Relaxed surfaces of Cs3BSe3 (R-3c)

Miller indices refer to the conventional cell with roughly a = 12.8 Å, c = 24.7 Å. A slab's termination, or an adsorbate's site, needn't be the most stable one. Unless it was free, the lattice is the bulk crystal's, which may come from another functional.

A (01-12) slab (8 B, 24 Cs and 24 Se atoms), relaxed in r2SCAN:
56
Lattice="11.0883 0 0 0 12.7874 0 0 0 30.8508" pbc="T T F"
Se 3.494 7.474 8.442
Cs 0.365 9.203 8.399
Cs 5.91 9.978 8.399
Se 9.038 11.707 8.442
Cs 6.788 1.53 9.283
Cs 1.244 4.864 9.283
Se 10.334 1.897 9.558
Se 4.79 4.497 9.558
B 4.729 6.455 9.595
B 10.273 12.726 9.595
Se 5.931 7.432 10.855
Se 0.386 11.749 10.855
Cs 2.823 1.613 11.245
Cs 8.367 4.781 11.245
Cs 2.855 9.224 11.518
Cs 8.399 9.957 11.518
Se 10.865 7.394 11.678
Se 5.321 11.787 11.678
Se 6.328 2.017 12.893
Se 0.783 4.376 12.893
B 6.342 0.049 12.996
B 0.797 6.345 12.996
Cs 9.936 1.389 13.079
Cs 4.392 5.005 13.079
Se 1.852 7.249 14.402
Se 7.396 11.932 14.402
Cs 5.557 8.782 14.485
Cs 0.013 10.399 14.485
Se 11.009 0.856 16.449
Cs 7.304 2.388 16.365
Cs 1.76 4.005 16.365
Se 5.465 5.538 16.449
Cs 2.925 7.783 17.771
Cs 8.469 11.398 17.771
B 6.52 6.442 17.854
B 0.975 12.739 17.854
Se 6.534 8.411 17.958
Se 0.989 10.77 17.958
Se 1.996 1 19.173
Se 7.541 5.394 19.173
Cs 10.006 2.831 19.333
Cs 4.462 3.563 19.333
Cs 10.038 8.006 19.606
Cs 4.494 11.175 19.606
Se 6.931 1.038 19.996
Se 1.386 5.355 19.996
B 8.132 0.062 21.256
B 2.588 6.332 21.256
Se 2.527 8.29 21.293
Se 8.071 10.891 21.293
Cs 6.073 7.923 21.567
Cs 0.529 11.258 21.567
Se 9.367 1.081 22.409
Se 3.823 5.313 22.409
Cs 1.408 2.809 22.452
Cs 6.952 3.585 22.452

A (0001) slab (8 B, 24 Cs and 24 Se atoms), relaxed in r2SCAN with the first 22 atoms held:
56
Lattice="12.7874 0 0 -6.3937 11.0742 0 0 0 32.9263" pbc="T T F"
Se 1.051 5.714 13.78
Se -1.971 7.307 13.78
B 0 7.383 13.766
Se 0.92 9.128 13.78
Se 5.474 1.947 15.01
B 6.394 3.691 15.024
Se 8.365 3.767 15.01
Se 5.343 5.361 15.01
Cs 8.796 0.469 16.463
Cs 2.402 3.222 16.463
Cs -1.39 4.976 16.463
Cs 2.779 7.383 16.463
Cs 7.983 7.383 16.463
Cs -1.39 9.79 16.463
B 0 0 17.902
Se -0.92 1.745 17.917
Se 5.343 9.405 17.917
Se -4.423 10.998 17.917
Se 0.92 5.638 19.146
Se -1.971 7.459 19.146
Se 1.051 9.052 19.146
B 0 7.383 19.161
Cs 9.525 1.46 8.237
Cs 2.896 2.095 8.237
Cs 6.76 7.519 8.237
Se 6.063 1.746 9.72
B 6.394 3.691 9.726
Se 8.244 4.378 9.72
Se 4.874 4.95 9.72
B 0 0 10.003
Se -0.13 1.968 9.991
Se 4.755 9.978 9.991
Se -4.625 10.203 9.991
Cs -1.69 4.327 11.953
Cs 3.491 7.447 11.953
Cs -1.801 10.374 11.953
Cs 8.316 1.305 12.346
Cs 3.366 3.219 12.346
Cs 7.499 6.55 12.346
Cs 9.998 0.062 20.517
Cs 1.448 2.384 20.517
Cs 7.735 8.628 20.517
Cs -2.401 4.249 20.78
Cs 3.914 6.871 20.78
Cs -1.514 11.029 20.78
Se 7.539 2.095 21.961
Se 4.438 3.498 21.961
B 6.394 3.691 21.985
Se 7.204 5.482 21.961
B 0 0 23.439
Se -0.585 1.893 23.428
Se 5.047 9.622 23.428
Se -4.462 10.634 23.428
Cs 9.188 0.919 24.7
Cs 2.596 2.658 24.7
Cs 7.397 7.497 24.7

A (10-11) slab (8 B, 24 Cs and 24 Se atoms), relaxed in r2SCAN with the first 32 atoms held:
56
Lattice="11.0883 0 0 -3.7149 10.4475 0 0 0 36.7847" pbc="T T F"
Cs 8.061 3.837 13.006
Se -0.748 9.64 13.247
Se 4.407 3.429 13.425
Cs 6.685 9.232 13.666
Cs 6.459 0.327 14.607
Se -1.96 6.797 14.702
B -0.788 8.382 14.765
Se 9.951 1.929 15.364
Cs 2.517 1.625 15.864
Cs 5.518 5.877 15.864
Se 0.313 8.731 16.364
B 9.99 0.775 16.963
Se 5.175 9.587 17.026
Cs -0.026 4.904 17.121
Cs -2.8 8.101 18.062
Se 3.584 4.01 18.303
Se 0.075 1.234 18.482
Cs 2.744 7.59 18.723
Cs 3.685 0.339 19.663
B 4.756 4.469 19.822
Se 5.857 6.105 19.758
Se -0.369 6.96 20.42
Cs 1.141 3.618 20.921
Cs 5.514 9.814 20.921
Se 4.796 3.315 21.421
B 0.731 7.31 22.02
Se 1.904 8.895 22.083
Cs 8.288 4.916 22.178
Cs 4.346 6.459 23.119
Se 10.34 1.814 23.36
Se 0.692 6.051 23.538
Cs 6.685 1.406 23.779
Se 7.234 1.129 8.289
Cs 6.262 4.46 8.31
Se 9.281 3.491 9.731
Cs 3.795 8.183 9.668
B 8.31 1.762 9.791
Se 3.273 4.481 10.358
Cs 4.73 1.143 10.765
Cs -1.639 6.839 11.132
Se 8.419 0.668 11.455
B 4.466 4.717 11.9
Se 5.76 6.223 11.909
Cs 0.798 2.36 11.953
Cs 2.86 2.883 24.832
B 10.281 0.526 24.885
Se 5.272 9.468 24.876
Se 6.327 4.575 25.329
Cs 1.583 8.852 25.652
Cs -1.071 4.101 26.02
Se 0.385 0.762 26.426
B 6.437 3.481 26.993
Se 5.466 1.752 27.054
Cs 7.237 7.508 27.117
Cs 8.485 0.783 28.475
Se 7.513 4.114 28.496

A (10-14) slab (8 B, 24 Cs and 24 Se atoms), relaxed in r2SCAN:
56
Lattice="12.7874 0 0 0 16.9253 0 0 0 28.106" pbc="T T F"
Cs 11.63 7.337 7.686
Cs 1.158 15.8 7.686
Se 11.888 3.723 8.401
Se 0.899 12.186 8.401
B 12.76 2.12 9.111
B 0.027 10.582 9.111
Se 1.956 1.973 9.158
Se 10.832 10.435 9.158
Se 11.674 0.579 9.784
Se 1.113 9.042 9.784
Cs 1.533 5.384 10.196
Cs 11.254 13.847 10.196
Cs 9.984 3.3 11.278
Cs 2.803 11.763 11.278
Cs 4.61 2.532 11.495
Cs 8.178 10.994 11.495
Cs 1.242 0.852 12.465
Cs 11.545 9.315 12.465
Se 11.984 5.915 12.952
Se 0.804 14.378 12.952
Cs 2.534 7.941 13.276
Cs 10.254 16.403 13.276
Se 7.402 1.975 13.594
Se 5.386 10.438 13.594
Se 2.062 4.25 13.662
B 0.086 4.352 13.719
Se 10.725 12.713 13.662
B 12.702 12.815 13.719
B 6.308 0.516 14.387
Se 4.332 0.617 14.444
B 6.479 8.978 14.387
Se 8.456 9.08 14.444
Se 11.779 2.893 14.512
Se 1.008 11.355 14.512
Cs 8.927 5.39 14.83
Cs 3.86 13.852 14.83
Se 5.59 7.415 15.154
Se 7.197 15.878 15.154
Cs 5.151 4.015 15.641
Cs 7.636 12.478 15.641
Cs 1.784 2.336 16.612
Cs 11.003 10.799 16.612
Cs 9.197 1.567 16.828
Cs 3.59 10.03 16.828
Cs 7.927 7.946 17.91
Cs 4.86 16.409 17.91
Se 7.507 4.288 18.322
Se 5.28 12.751 18.322
Se 4.438 2.895 18.948
Se 8.349 11.357 18.948
B 6.421 2.748 18.995
B 6.366 11.211 18.995
Se 7.293 1.144 19.705
Se 5.494 9.607 19.705
Cs 5.236 5.993 20.42
Cs 7.552 14.456 20.42

A (10-14) slab (8 B, 24 Cs and 24 Se atoms), relaxed in r2SCAN with the first 12 atoms held:
56
Lattice="12.7874 0 0 0 16.9253 0 0 0 27.2062" pbc="T T F"
Se 5.474 5.067 12.115
Se 7.314 13.529 12.115
Cs 5.004 1.538 12.427
Cs 7.783 10 12.427
Cs 3.614 7.9 13.603
Cs 11.198 7.9 13.603
Cs 1.59 16.363 13.603
Cs 9.173 16.363 13.603
Cs 7.783 5.801 14.78
Cs 5.004 14.263 14.78
Se 7.314 2.271 15.091
Se 5.474 10.734 15.091
Cs 4.746 0.526 8.565
Cs 3.583 10.345 8.866
Cs 11.112 7.36 9.439
Cs 1.226 15.628 9.352
Se 0.69 12.202 9.67
Se 12.107 3.904 10.043
Cs 10.115 14.039 10.005
Cs 2.545 5.491 10.191
Se 2.082 1.905 10.354
Se 5.457 8.031 10.428
Se 7.416 16.485 10.429
B 0.114 2.183 10.529
B 12.77 10.677 10.693
Se 1.104 9.076 11.049
Se 4.388 14.948 11.062
Se 11.796 0.666 11.204
B 6.375 14.988 11.191
Cs 8.951 3.013 11.347
B 6.442 6.576 11.301
Se 8.416 6.624 11.425
Se 10.944 10.746 11.384
Cs 2.809 11.922 12.632
Cs 9.979 12.341 14.574
Se 4.371 0.714 15.781
Se 1.844 13.517 15.822
B 6.345 0.762 15.905
Cs 3.836 4.325 15.859
Se 0.991 6.672 16.002
B 6.413 9.275 16.015
Se 8.4 9.315 16.145
Se 11.684 15.188 16.157
B 0.018 13.587 16.514
B 12.673 5.155 16.677
Se 5.371 7.778 16.777
Se 7.33 16.233 16.778
Se 10.705 5.433 16.852
Cs 10.242 1.847 17.016
Se 0.68 3.434 17.164
Cs 2.673 10.224 17.201
Se 12.098 12.061 17.536
Cs 1.675 16.903 17.767
Cs 11.561 8.635 17.854
Cs 9.204 13.919 18.34
Cs 8.041 6.812 18.642

A (0001) slab (8 B, 24 Cs and 24 Se atoms), relaxed in r2SCAN with the first 20 atoms held:
56
Lattice="12.7874 0 0 -6.3937 11.0742 0 0 0 31.6969" pbc="T T F"
Cs 3.992 0.469 13.78
Cs 10.385 3.222 13.78
Cs 1.39 4.976 13.78
Cs -2.779 7.383 13.78
Cs 4.804 7.383 13.78
Cs 1.39 9.79 13.78
B 0 0 15.219
Se 0.92 1.745 15.234
Se -5.343 9.405 15.234
Se 4.423 10.998 15.234
Se -0.92 5.638 16.463
B 0 7.383 16.478
Se 1.971 7.459 16.463
Se -1.051 9.052 16.463
Cs 2.779 0 17.917
Cs 7.983 0 17.917
Cs -1.39 2.407 17.917
Cs 2.402 4.16 17.917
Cs -3.992 6.914 17.917
Cs 5.004 8.667 17.917
B 0 0 8.935
Se 1.941 0.324 8.928
Se 11.536 1.519 8.928
Se 5.704 9.231 8.928
Cs 5.06 1.126 9.593
Cs 9.282 3.819 9.593
Cs 4.839 6.129 9.593
Cs 1.347 3.685 9.658
Cs -3.876 8.065 9.658
Cs 2.529 10.398 9.658
B 0 7.383 11.139
Se -1.107 5.756 11.16
Se 1.962 7.238 11.16
Se -0.855 9.154 11.16
Se 7.38 1.982 12.125
Se 4.42 3.691 12.125
B 6.394 3.691 12.147
Se 7.38 5.4 12.125
Se 5.407 1.982 19.572
B 6.394 3.691 19.55
Se 8.367 3.691 19.572
Se 5.407 5.4 19.572
Se 10.826 0.145 20.537
Se 1.107 1.626 20.537
Se 7.249 9.303 20.537
B 0 0 20.558
Cs -1.347 3.698 22.039
Cs 3.865 8.059 22.039
Cs -2.518 10.392 22.039
Cs 7.949 1.254 22.104
Cs 3.505 3.564 22.104
Cs 7.727 6.257 22.104
Se 1.251 5.864 22.769
Se -1.941 7.059 22.769
B 0 7.383 22.762
Se 0.69 9.226 22.769

A (01-12) slab (12 B, 36 Cs and 36 Se atoms), relaxed in r2SCAN with the first 28 atoms held:
84
Lattice="11.0883 0 0 0 12.7874 0 0 0 39.1134" pbc="T T F"
Se 10.957 0.92 16.468
Cs 7.347 2.402 16.453
Cs 1.803 3.992 16.453
Se 5.413 5.474 16.468
B 1.042 0 17.761
B 6.586 6.394 17.761
Cs 2.971 7.783 17.761
Se 6.625 8.365 17.827
Se 1.081 10.816 17.827
Cs 8.515 11.398 17.761
Se 2.142 1.051 19.016
Se 7.686 5.343 19.016
Cs 10.117 2.779 19.557
Cs 4.573 3.614 19.557
Cs 10.117 7.983 19.557
Cs 4.573 11.198 19.557
Se 7.004 1.051 20.098
Se 1.46 5.343 20.098
Se 2.521 8.365 21.287
Se 8.065 10.816 21.287
B 8.105 0 21.353
B 2.561 6.394 21.353
Cs 6.176 7.783 21.353
Cs 0.632 11.398 21.353
Se 9.277 0.92 22.645
Se 3.733 5.474 22.645
Cs 1.799 2.402 22.661
Cs 7.343 3.992 22.661
Se 3.467 7.468 8.446
Cs 0.331 9.194 8.406
Cs 5.875 9.987 8.406
Se 9.011 11.713 8.446
Cs 6.759 1.527 9.321
Cs 1.215 4.866 9.321
Se 10.307 1.901 9.571
Se 4.763 4.492 9.571
B 4.704 6.45 9.598
B 10.248 12.731 9.598
Se 5.911 7.43 10.851
Se 0.367 11.751 10.851
Cs 2.801 1.612 11.285
Cs 8.345 4.782 11.285
Cs 2.834 9.224 11.514
Cs 8.378 9.957 11.514
Se 10.846 7.394 11.704
Se 5.301 11.787 11.704
Se 6.307 2.011 12.943
Se 0.763 4.383 12.943
B 6.325 0.043 13.028
B 0.781 6.35 13.028
Cs 9.907 1.399 13.089
Cs 4.363 4.994 13.089
Se 1.842 7.267 14.422
Cs 5.538 8.772 14.431
Cs 11.082 10.409 14.431
Se 7.387 11.914 14.422
Se 7.304 7.267 24.692
Cs 3.609 8.772 24.683
Cs 9.153 10.409 24.683
Se 1.76 11.914 24.692
Cs 10.327 1.399 26.025
Cs 4.783 4.994 26.025
B 2.821 0.043 26.086
B 8.365 6.35 26.086
Se 2.839 2.011 26.17
Se 8.384 4.383 26.17
Se 9.389 7.394 27.409
Se 3.845 11.787 27.409
Cs 6.313 9.224 27.6
Cs 0.768 9.957 27.6
Cs 6.345 1.612 27.829
Cs 0.801 4.782 27.829
Se 3.235 7.43 28.263
Se 8.779 11.751 28.263
Se 9.928 1.901 29.543
Se 4.384 4.492 29.543
B 4.442 6.45 29.515
B 9.986 12.731 29.515
Cs 2.387 1.527 29.793
Cs 7.931 4.866 29.793
Se 5.679 7.468 30.667
Cs 8.815 9.194 30.708
Cs 3.271 9.987 30.708
Se 0.135 11.713 30.667
